Relaxed crystal structures

Ca3Cu4Ge (I4/mcm), relaxed in r2SCAN:
{"group": "I4/mcm", "cell": {"a": 7.85, "c": 11.209}, "sites": [["Ca", "4a", 0, 0, 0.25], ["Ca", "8h", 0.1676, 0.6676, 0], ["Cu", "16l", 0.1452, 0.6452, 0.2831], ["Ge", "4c", 0, 0, 0]]}

Ca3Ga4Ge (I4/mcm), relaxed in r2SCAN:
{"group": "I4/mcm", "cell": {"a": 8.035, "c": 11.45}, "sites": [["Ca", "4a", 0, 0, 0.25], ["Ca", "8h", 0.1631, 0.6631, 0], ["Ga", "16l", 0.1435, 0.6435, 0.3009], ["Ge", "4c", 0, 0, 0]]}

La3Tl4Ge (I4/mcm), relaxed in r2SCAN:
{"group": "I4/mcm", "cell": {"a": 8.717, "c": 12.299}, "sites": [["La", "4a", 0, 0, 0.25], ["La", "8h", 0.1679, 0.6679, 0], ["Tl", "16l", 0.1414, 0.6414, 0.3229], ["Ge", "4c", 0, 0, 0]]}

Cu3Ga4Ge (I4/mcm), relaxed in r2SCAN:
{"group": "I4/mcm", "cell": {"a": 6.276, "c": 12.354}, "sites": [["Cu", "4a", 0, 0, 0.25], ["Cu", "8h", 0.3622, 0.8622, 0], ["Ga", "16l", 0.1556, 0.6556, 0.1581], ["Ge", "4c", 0, 0, 0]]}

Cu3Ga5 (I4/mcm), relaxed in r2SCAN:
{"group": "I4/mcm", "cell": {"a": 6.278, "c": 12.152}, "sites": [["Cu", "4a", 0, 0, 0.25], ["Cu", "8h", 0.3613, 0.8613, 0], ["Ga", "16l", 0.1569, 0.6569, 0.1564], ["Ga", "4c", 0, 0, 0]]}

Mg5Cu2Ge (I4/mcm), relaxed in r2SCAN:
{"group": "I4/mcm", "cell": {"a": 6.683, "c": 13.174}, "sites": [["Mg", "4c", 0, 0, 0], ["Mg", "16l", 0.1708, 0.6708, 0.1433], ["Ge", "4a", 0, 0, 0.25], ["Cu", "8h", 0.3772, 0.8772, 0]]}

Y3Tl4Ge (I4/mcm), relaxed in r2SCAN:
{"group": "I4/mcm", "cell": {"a": 8.361, "c": 11.737}, "sites": [["Y", "4a", 0, 0, 0.25], ["Y", "8h", 0.1643, 0.6643, 0], ["Tl", "16l", 0.1442, 0.6442, 0.328], ["Ge", "4c", 0, 0, 0]]}

Ca3Pb4Ge (I4/mcm), relaxed in r2SCAN:
{"group": "I4/mcm", "cell": {"a": 8.734, "c": 12.148}, "sites": [["Ca", "4a", 0, 0, 0.25], ["Ca", "8h", 0.1618, 0.6618, 0], ["Pb", "16l", 0.1452, 0.6452, 0.3253], ["Ge", "4c", 0, 0, 0]]}

Mg5Ni2Ge (I4/mcm), relaxed in r2SCAN:
{"group": "I4/mcm", "cell": {"a": 6.358, "c": 14.003}, "sites": [["Mg", "4c", 0, 0, 0], ["Mg", "16l", 0.1781, 0.6781, 0.1398], ["Ge", "4a", 0, 0, 0.25], ["Ni", "8h", 0.3786, 0.8786, 0]]}

La3Hg4Ge (I4/mcm), relaxed in r2SCAN:
{"group": "I4/mcm", "cell": {"a": 8.399, "c": 12.555}, "sites": [["La", "4a", 0, 0, 0.25], ["La", "8h", 0.1669, 0.6669, 0], ["Hg", "16l", 0.1402, 0.6402, 0.3247], ["Ge", "4c", 0, 0, 0]]}
